Relaxed structures: R-3m RbDyO2(0001) on I-42d AgInS2(103)

12 cells of RbDyO2(0001) on 2 of AgInS2(103), with [1-100] along [010]; the film is strained by +0.5% and −2.1% in the plane and +0.4% along its normal. The learned potential PET-MAD placed the film on the substrate, for up to three pairs of terminations. DFT then relaxed up to 6 Å on each side of the interface, with the rest of the substrate held and the rest of the film rigid, and the same atoms of each slab alone.

The interface (28 Ag, 36 Dy, 28 In, 72 O, 36 Rb and 56 S atoms), relaxed in r2SCAN+rVV10:
256
Lattice="5.8769 0 0 0 20.9023 0 0 0 57.6" pbc="T T F"
S 4.721 3.719 7.117
S 1.782 14.171 7.117
S 1.547 10.015 7.613
S 4.486 20.466 7.613
Ag 3.026 5.101 7.97
Ag 0.087 15.552 7.97
Ag 3.476 1.804 8.177
Ag 0.537 12.255 8.177
In 0.421 8.437 8.922
In 3.359 18.888 8.922
In 5.81 4.017 9.242
S 1.297 6.155 9.204
In 2.872 14.468 9.242
S 4.236 16.606 9.204
S 1.451 2.081 9.718
S 4.389 12.532 9.718
Ag 5.552 0.11 9.826
Ag 2.614 10.561 9.826
S 4.431 8.672 10.491
S 1.493 19.123 10.491
Ag 3.158 6.532 11.011
Ag 0.22 16.983 11.011
S 4.449 4.409 11.304
S 1.51 14.86 11.304
In 2.888 2.525 11.682
In 5.827 12.976 11.682
S 4.377 0.564 12.058
S 1.439 11.015 12.058
In 0 9.047 12.491
In 2.938 19.498 12.491
S 1.469 7.104 12.918
S 4.408 17.556 12.918
Ag 0 5.061 13.28
Ag 2.938 15.512 13.28
S 1.529 3.067 13.675
S 4.468 13.519 13.675
Ag 0 1.074 14.07
Ag 2.938 11.525 14.07
S 4.408 9.482 14.432
S 1.469 19.933 14.432
In 2.938 7.539 14.859
In 0 17.99 14.859
S 4.348 5.546 15.253
S 1.409 15.997 15.253
In 2.938 3.553 15.648
In 0 14.004 15.648
S 4.408 1.61 16.075
S 1.469 12.061 16.075
Ag 0 10.018 16.437
Ag 2.938 20.469 16.437
S 1.529 8.024 16.832
S 4.468 18.476 16.832
Ag 0 6.031 17.226
Ag 2.938 16.482 17.226
S 1.469 3.987 17.589
S 4.408 14.438 17.589
In 0 2.045 18.016
In 2.938 12.496 18.016
S 1.409 0.052 18.41
S 4.348 10.503 18.41
In 2.938 8.51 18.805
In 0 18.961 18.805
S 4.408 6.567 19.232
S 1.469 17.018 19.232
Ag 2.938 4.523 19.594
Ag 0 14.975 19.594
S 4.468 2.53 19.988
S 1.529 12.981 19.988
Ag 2.938 0.537 20.383
Ag 0 10.988 20.383
S 1.469 8.944 20.746
S 4.408 19.395 20.746
In 0 7.002 21.172
In 2.938 17.453 21.172
S 1.409 5.009 21.567
S 4.348 15.46 21.567
In 0 3.016 21.962
In 2.938 13.467 21.962
S 1.469 1.073 22.389
S 4.408 11.524 22.389
Ag 2.938 9.48 22.751
Ag 0 19.932 22.751
S 4.468 7.487 23.145
S 1.529 17.938 23.145
Ag 5.873 15.926 23.612
Ag 2.847 5.533 23.654
S 4.399 3.44 23.924
S 1.514 13.884 23.981
In 2.911 1.508 24.303
In 5.872 11.937 24.302
S 4.4 20.468 24.742
S 1.488 10.005 24.775
In 2.958 18.54 25.117
In 5.853 8.082 25.184
S 4.167 16.345 25.491
S 1.229 5.955 25.62
Ag 5.617 3.964 26.172
Ag 2.901 14.186 26.197
S 1.466 1.995 26.279
S 4.576 12.279 26.394
In 3.602 6.022 26.513
In 0.438 16.556 26.608
Ag 0.014 20.842 26.937
Ag 2.643 10.234 27.046
S 1.461 18.709 27.067
S 4.376 8.326 27.151
In 3.357 2.118 27.849
In 0.714 12.507 27.774
S 1.339 14.888 28.151
S 4.194 4.321 28.375
S 4.215 0.165 28.765
S 1.813 11.056 29.233
Rb 5.367 9.195 31.325
Rb 5.357 2.193 31.377
Rb 5.38 5.686 31.387
Rb 5.266 12.634 31.401
Rb 5.417 16.123 31.408
Rb 5.427 19.614 31.402
O 0.529 0.46 33.303
O 0.525 3.948 33.293
O 0.52 7.429 33.277
O 0.504 10.916 33.29
O 0.512 14.396 33.288
O 0.532 17.867 33.299
O 3.59 2.204 33.407
O 3.589 5.686 33.393
O 3.587 9.175 33.391
O 3.582 12.655 33.422
O 3.595 16.132 33.395
O 3.596 19.617 33.407
Dy 1.57 2.205 34.374
Dy 1.571 5.689 34.371
Dy 1.564 9.17 34.356
Dy 1.56 12.651 34.364
Dy 1.575 16.134 34.382
Dy 1.577 19.62 34.381
Dy 4.495 0.461 34.514
Dy 4.493 3.947 34.513
Dy 4.49 7.431 34.5
Dy 4.486 10.906 34.52
Dy 4.49 14.394 34.525
Dy 4.497 17.877 34.514
O 2.497 0.459 35.599
O 2.494 3.949 35.596
O 5.504 5.692 35.648
O 2.492 7.433 35.586
O 5.503 9.166 35.648
O 2.483 10.908 35.592
O 2.489 14.394 35.599
O 2.499 17.873 35.599
O 5.506 2.205 35.655
O 5.503 12.652 35.658
O 5.507 16.135 35.658
O 5.509 19.618 35.655
Rb 0.557 0.46 37.701
Rb 3.495 2.202 37.701
Rb 0.557 3.944 37.701
Rb 3.495 5.686 37.701
Rb 0.557 7.428 37.701
Rb 3.495 9.169 37.701
Rb 0.557 10.911 37.701
Rb 3.495 12.653 37.701
Rb 0.557 14.395 37.701
Rb 3.495 16.137 37.701
Rb 0.557 17.879 37.701
Rb 3.495 19.62 37.701
O 4.481 0.46 39.799
O 1.542 2.202 39.799
O 4.481 3.944 39.799
O 1.542 5.686 39.799
O 4.481 7.428 39.799
O 1.542 9.17 39.799
O 4.481 10.911 39.799
O 1.542 12.653 39.799
O 4.481 14.395 39.799
O 1.542 16.137 39.799
O 4.481 17.879 39.799
O 1.542 19.621 39.799
Dy 2.516 0.46 40.954
Dy 5.455 2.202 40.954
Dy 2.516 3.944 40.954
Dy 5.455 5.686 40.954
Dy 2.516 7.428 40.954
Dy 5.455 9.169 40.954
Dy 2.516 10.911 40.954
Dy 5.455 12.653 40.954
Dy 2.516 14.395 40.954
Dy 5.455 16.137 40.954
Dy 2.516 17.879 40.954
Dy 5.455 19.62 40.954
O 0.551 0.46 42.109
O 3.49 2.202 42.109
O 0.551 3.944 42.109
O 3.49 5.686 42.109
O 0.551 7.428 42.109
O 3.49 9.169 42.109
O 0.551 10.911 42.109
O 3.49 12.653 42.109
O 0.551 14.395 42.109
O 3.49 16.137 42.109
O 0.551 17.879 42.109
O 3.49 19.62 42.109
Rb 4.475 0.46 44.206
Rb 1.536 2.202 44.206
Rb 4.475 3.944 44.206
Rb 1.536 5.686 44.206
Rb 4.475 7.428 44.206
Rb 1.536 9.169 44.206
Rb 4.475 10.911 44.206
Rb 1.536 12.653 44.206
Rb 4.475 14.395 44.206
Rb 1.536 16.137 44.206
Rb 4.475 17.879 44.206
Rb 1.536 19.62 44.206
O 2.529 0.458 46.308
O 5.4 2.199 46.258
O 2.529 3.941 46.308
O 5.4 5.683 46.258
O 2.529 7.425 46.308
O 5.4 9.166 46.258
O 2.529 10.909 46.308
O 5.4 12.65 46.258
O 2.529 14.393 46.308
O 5.4 16.134 46.258
O 2.529 17.876 46.308
O 5.4 19.618 46.258
Dy 0.54 0.457 47.394
Dy 0.54 3.941 47.394
Dy 0.54 7.424 47.394
Dy 0.54 10.908 47.394
Dy 0.54 14.392 47.394
Dy 0.54 17.875 47.394
Dy 3.457 2.199 47.528
Dy 3.457 5.683 47.528
Dy 3.457 9.166 47.528
Dy 3.457 12.65 47.528
Dy 3.457 16.134 47.528
Dy 3.457 19.617 47.528
O 1.447 2.199 48.533
O 1.447 5.683 48.533
O 1.447 9.167 48.533
O 1.447 12.651 48.533
O 1.447 16.134 48.533
O 1.447 19.618 48.533
O 4.504 0.458 48.637
O 4.504 3.942 48.637
O 4.504 7.425 48.637
O 4.504 10.909 48.637
O 4.504 14.393 48.637
O 4.504 17.876 48.637
Rb 5.529 2.201 50.482
Rb 5.529 5.684 50.482
Rb 5.529 9.168 50.482
Rb 5.529 12.652 50.482
Rb 5.529 16.135 50.482
Rb 5.529 19.619 50.482

The strained slab of R-3m RbDyO2(0001) alone (36 Dy, 72 O and 36 Rb atoms), relaxed in r2SCAN+rVV10:
144
Lattice="5.8769 0 0 0 20.9023 0 0 0 33.6" pbc="T T F"
Rb 5.356 2.2 7.336
Rb 5.354 5.686 7.336
Rb 5.361 9.168 7.336
Rb 5.351 12.652 7.336
Rb 5.358 16.137 7.336
Rb 5.355 19.62 7.336
O 0.511 0.46 9.097
O 0.51 3.944 9.097
O 0.511 7.428 9.097
O 0.511 10.912 9.097
O 0.51 14.395 9.097
O 0.511 17.879 9.097
O 3.585 2.203 9.221
O 3.584 5.686 9.221
O 3.585 9.17 9.22
O 3.584 12.654 9.221
O 3.585 16.137 9.22
O 3.585 19.621 9.221
Dy 1.572 2.203 10.224
Dy 1.571 5.686 10.224
Dy 1.572 9.17 10.225
Dy 1.571 12.654 10.224
Dy 1.572 16.137 10.224
Dy 1.572 19.621 10.224
Dy 4.486 0.461 10.374
Dy 4.486 3.944 10.373
Dy 4.486 7.428 10.373
Dy 4.486 10.912 10.373
Dy 4.486 14.396 10.374
Dy 4.486 17.879 10.373
O 2.485 0.461 11.423
O 2.485 3.944 11.423
O 2.485 7.428 11.423
O 2.485 10.912 11.423
O 2.485 14.396 11.423
O 2.485 17.879 11.423
O 5.504 2.203 11.484
O 5.504 5.686 11.484
O 5.504 9.17 11.484
O 5.504 12.654 11.484
O 5.504 16.137 11.484
O 5.504 19.621 11.484
Rb 0.552 0.461 13.548
Rb 3.491 2.202 13.548
Rb 0.552 3.944 13.548
Rb 3.491 5.686 13.548
Rb 0.552 7.428 13.548
Rb 3.491 9.17 13.548
Rb 0.552 10.912 13.548
Rb 3.491 12.653 13.548
Rb 0.552 14.395 13.548
Rb 3.491 16.137 13.548
Rb 0.552 17.879 13.548
Rb 3.491 19.621 13.548
O 4.476 0.461 15.646
O 1.538 2.203 15.646
O 4.476 3.945 15.646
O 1.538 5.686 15.646
O 4.476 7.428 15.646
O 1.538 9.17 15.646
O 4.476 10.912 15.646
O 1.538 12.654 15.646
O 4.476 14.396 15.646
O 1.538 16.137 15.646
O 4.476 17.879 15.646
O 1.538 19.621 15.646
Dy 2.512 0.461 16.801
Dy 5.45 2.202 16.801
Dy 2.512 3.944 16.801
Dy 5.45 5.686 16.801
Dy 2.512 7.428 16.801
Dy 5.45 9.17 16.801
Dy 2.512 10.912 16.801
Dy 5.45 12.653 16.801
Dy 2.512 14.395 16.801
Dy 5.45 16.137 16.801
Dy 2.512 17.879 16.801
Dy 5.45 19.621 16.801
O 0.547 0.461 17.956
O 3.485 2.202 17.956
O 0.547 3.944 17.956
O 3.485 5.686 17.956
O 0.547 7.428 17.956
O 3.485 9.17 17.956
O 0.547 10.912 17.956
O 3.485 12.653 17.956
O 0.547 14.395 17.956
O 3.485 16.137 17.956
O 0.547 17.879 17.956
O 3.485 19.621 17.956
Rb 4.47 0.461 20.053
Rb 1.532 2.202 20.053
Rb 4.47 3.944 20.053
Rb 1.532 5.686 20.053
Rb 4.47 7.428 20.053
Rb 1.532 9.17 20.053
Rb 4.47 10.912 20.053
Rb 1.532 12.653 20.053
Rb 4.47 14.395 20.053
Rb 1.532 16.137 20.053
Rb 4.47 17.879 20.053
Rb 1.532 19.621 20.053
O 5.396 2.2 22.105
O 5.396 5.683 22.105
O 5.396 9.167 22.105
O 5.396 12.651 22.105
O 5.396 16.134 22.105
O 5.396 19.618 22.105
O 2.525 0.458 22.155
O 2.525 3.942 22.155
O 2.525 7.426 22.155
O 2.525 10.909 22.155
O 2.525 14.393 22.155
O 2.525 17.877 22.155
Dy 0.536 0.458 23.241
Dy 0.536 3.941 23.241
Dy 0.536 7.425 23.241
Dy 0.536 10.909 23.241
Dy 0.536 14.392 23.241
Dy 0.536 17.876 23.241
Dy 3.453 2.199 23.375
Dy 3.453 5.683 23.375
Dy 3.453 9.167 23.375
Dy 3.453 12.65 23.375
Dy 3.453 16.134 23.375
Dy 3.453 19.618 23.375
O 1.443 2.2 24.38
O 1.443 5.684 24.38
O 1.443 9.167 24.38
O 1.443 12.651 24.38
O 1.443 16.135 24.38
O 1.443 19.619 24.38
O 4.499 0.458 24.484
O 4.499 3.942 24.484
O 4.499 7.426 24.484
O 4.499 10.91 24.484
O 4.499 14.393 24.484
O 4.499 17.877 24.484
Rb 5.525 2.201 26.329
Rb 5.525 5.685 26.329
Rb 5.525 9.168 26.329
Rb 5.525 12.652 26.329
Rb 5.525 16.136 26.329
Rb 5.525 19.619 26.329

The interface (28 Ag, 36 Dy, 28 In, 72 O, 36 Rb and 56 S atoms), relaxed in r2SCAN+rVV10:
256
Lattice="5.8769 0 0 0 20.9023 0 0 0 57.6" pbc="T T F"
S 1.687 5.009 7.068
S 4.625 15.46 7.068
S 1.336 1.138 8.121
S 4.275 11.589 8.121
In 0.487 3.474 8.309
In 3.425 13.925 8.309
Ag 2.468 5.723 9.243
S 4.294 7.694 9.226
Ag 5.406 16.174 9.243
S 1.356 18.145 9.226
In 3.244 9.854 9.429
In 0.306 20.305 9.429
S 4.49 3.738 9.885
S 1.551 14.189 9.885
Ag 2.836 1.82 10.065
Ag 5.774 12.271 10.065
S 1.237 10.121 10.761
S 4.175 20.572 10.761
In 5.851 7.966 11.097
In 2.912 18.417 11.097
S 1.448 6.047 11.527
S 4.386 16.498 11.527
In 5.843 4.077 11.909
In 2.905 14.528 11.909
S 1.491 2.157 12.289
S 4.429 12.608 12.289
Ag 0.004 0.099 12.617
Ag 2.943 10.55 12.617
S 4.468 8.562 13.091
S 1.529 19.013 13.091
Ag 2.938 6.568 13.485
Ag 0 17.02 13.485
S 4.408 4.524 13.848
S 1.469 14.976 13.848
In 2.938 2.582 14.275
In 0 13.033 14.275
S 4.348 0.589 14.669
S 1.409 11.04 14.669
In 0 9.047 15.064
In 2.938 19.498 15.064
S 1.469 7.104 15.491
S 4.408 17.556 15.491
Ag 0 5.061 15.853
Ag 2.938 15.512 15.853
S 1.529 3.067 16.248
S 4.468 13.519 16.248
Ag 0 1.074 16.642
Ag 2.938 11.525 16.642
S 4.408 9.482 17.005
S 1.469 19.933 17.005
In 2.938 7.539 17.431
In 0 17.99 17.431
S 4.348 5.546 17.826
S 1.409 15.997 17.826
In 2.938 3.553 18.221
In 0 14.004 18.221
S 4.408 1.61 18.648
S 1.469 12.061 18.648
Ag 0 10.018 19.01
Ag 2.938 20.469 19.01
S 1.529 8.024 19.405
S 4.468 18.476 19.405
Ag 0 6.031 19.799
Ag 2.938 16.482 19.799
S 1.469 3.987 20.161
S 4.408 14.438 20.161
In 0 2.045 20.588
In 2.938 12.496 20.588
S 1.409 0.052 20.983
S 4.348 10.503 20.983
In 2.938 8.51 21.378
In 0 18.961 21.378
S 4.408 6.567 21.804
S 1.469 17.018 21.804
Ag 2.938 4.523 22.167
Ag 0 14.975 22.167
S 4.468 2.53 22.561
S 1.529 12.981 22.561
Ag 2.938 0.537 22.956
Ag 0 10.988 22.956
S 1.469 8.944 23.318
S 4.408 19.395 23.318
In 0 7.002 23.745
In 2.938 17.453 23.745
S 1.486 5.053 24.172
S 4.38 15.496 24.192
In 5.874 3.13 24.486
In 2.945 13.457 24.547
S 1.401 1.101 24.891
S 4.482 11.591 25.003
Ag 3.002 9.508 25.381
Ag 5.821 19.976 25.421
S 4.382 7.392 25.64
S 1.529 17.915 25.772
S 4.329 3.659 26.339
Ag 2.464 5.879 26.436
Ag 5.619 15.934 26.363
S 1.504 14.02 26.503
In 2.893 1.72 26.765
In 0.091 11.999 27.017
In 3.47 18.059 27.221
S 1.407 9.934 27.321
S 4.11 20.436 27.325
Ag 0.43 4.181 27.797
In 5.456 8.134 27.815
Ag 3.504 14.333 27.997
Ag 0.126 0.705 28.07
Ag 3.673 10.2 28.345
S 1.21 6.382 28.517
S 4.591 16.534 28.62
S 1.737 2.23 28.839
S 4.658 12.408 29.041
Rb 0.621 4.198 31.431
Rb 0.748 11.088 31.409
Rb 0.444 14.549 31.378
Rb 0.539 18.063 31.449
Rb 0.573 0.669 31.529
Rb 0.598 7.656 31.485
O 1.613 2.406 33.401
O 1.622 5.898 33.404
O 1.633 9.373 33.403
O 1.617 12.858 33.364
O 1.599 16.349 33.353
O 1.605 19.824 33.383
O 4.671 0.665 33.513
O 4.683 4.152 33.498
O 4.683 7.633 33.508
O 4.692 11.113 33.474
O 4.675 14.606 33.476
O 4.676 18.091 33.484
Dy 2.651 14.603 34.421
Dy 2.653 18.082 34.445
Dy 2.656 0.665 34.47
Dy 2.661 4.151 34.459
Dy 2.667 7.636 34.471
Dy 2.671 11.122 34.456
Dy 5.582 2.413 34.604
Dy 5.587 5.893 34.603
Dy 5.591 9.383 34.593
Dy 5.586 12.859 34.573
Dy 5.579 16.339 34.587
Dy 5.578 19.822 34.609
O 0.715 0.663 35.748
O 3.583 2.408 35.691
O 0.72 4.15 35.746
O 3.59 5.889 35.695
O 0.722 7.638 35.748
O 3.596 9.387 35.69
O 0.724 11.128 35.732
O 3.589 12.867 35.666
O 0.719 14.602 35.721
O 3.578 16.342 35.666
O 0.716 18.078 35.736
O 3.578 19.818 35.686
Rb 4.587 0.667 37.786
Rb 1.649 2.409 37.786
Rb 4.587 4.151 37.786
Rb 1.649 5.893 37.786
Rb 4.587 7.634 37.786
Rb 1.649 9.376 37.786
Rb 4.587 11.118 37.786
Rb 1.649 12.86 37.786
Rb 4.587 14.602 37.786
Rb 1.649 16.344 37.786
Rb 4.587 18.086 37.786
Rb 1.649 19.827 37.786
O 2.634 0.667 39.884
O 5.572 2.409 39.884
O 2.634 4.151 39.884
O 5.572 5.893 39.884
O 2.634 7.635 39.884
O 5.572 9.377 39.884
O 2.634 11.118 39.884
O 5.572 12.86 39.884
O 2.634 14.602 39.884
O 5.572 16.344 39.884
O 2.634 18.086 39.884
O 5.572 19.828 39.884
Dy 0.669 0.667 41.039
Dy 3.608 2.409 41.039
Dy 0.669 4.151 41.039
Dy 3.608 5.893 41.039
Dy 0.669 7.635 41.039
Dy 3.608 9.376 41.039
Dy 0.669 11.118 41.039
Dy 3.608 12.86 41.039
Dy 0.669 14.602 41.039
Dy 3.608 16.344 41.039
Dy 0.669 18.086 41.039
Dy 3.608 19.827 41.039
O 4.581 0.667 42.194
O 1.643 2.409 42.194
O 4.581 4.151 42.194
O 1.643 5.893 42.194
O 4.581 7.634 42.194
O 1.643 9.376 42.194
O 4.581 11.118 42.194
O 1.643 12.86 42.194
O 4.581 14.602 42.194
O 1.643 16.344 42.194
O 4.581 18.086 42.194
O 1.643 19.827 42.194
Rb 2.628 0.667 44.291
Rb 5.567 2.409 44.291
Rb 2.628 4.151 44.291
Rb 5.567 5.893 44.291
Rb 2.628 7.634 44.291
Rb 5.567 9.376 44.291
Rb 2.628 11.118 44.291
Rb 5.567 12.86 44.291
Rb 2.628 14.602 44.291
Rb 5.567 16.344 44.291
Rb 2.628 18.086 44.291
Rb 5.567 19.827 44.291
O 0.615 0.664 46.343
O 0.615 4.148 46.343
O 0.615 7.632 46.343
O 0.615 11.115 46.343
O 0.615 14.599 46.343
O 0.615 18.083 46.343
O 3.621 2.406 46.393
O 3.621 5.89 46.393
O 3.621 9.374 46.393
O 3.621 12.858 46.393
O 3.621 16.341 46.393
O 3.621 19.825 46.393
Dy 1.632 2.406 47.479
Dy 1.632 5.889 47.479
Dy 1.632 9.373 47.479
Dy 1.632 12.857 47.479
Dy 1.632 16.341 47.479
Dy 1.632 19.824 47.479
Dy 4.549 0.664 47.612
Dy 4.549 4.148 47.612
Dy 4.549 7.631 47.612
Dy 4.549 11.115 47.612
Dy 4.549 14.599 47.612
Dy 4.549 18.082 47.612
O 2.539 0.665 48.617
O 2.539 4.148 48.617
O 2.539 7.632 48.617
O 2.539 11.116 48.617
O 2.539 14.599 48.617
O 2.539 18.083 48.617
O 5.596 2.407 48.722
O 5.596 5.89 48.722
O 5.596 9.374 48.722
O 5.596 12.858 48.722
O 5.596 16.342 48.722
O 5.596 19.825 48.722
Rb 0.744 0.666 50.567
Rb 0.744 4.149 50.567
Rb 0.744 7.633 50.567
Rb 0.744 11.117 50.567
Rb 0.744 14.6 50.567
Rb 0.744 18.084 50.567
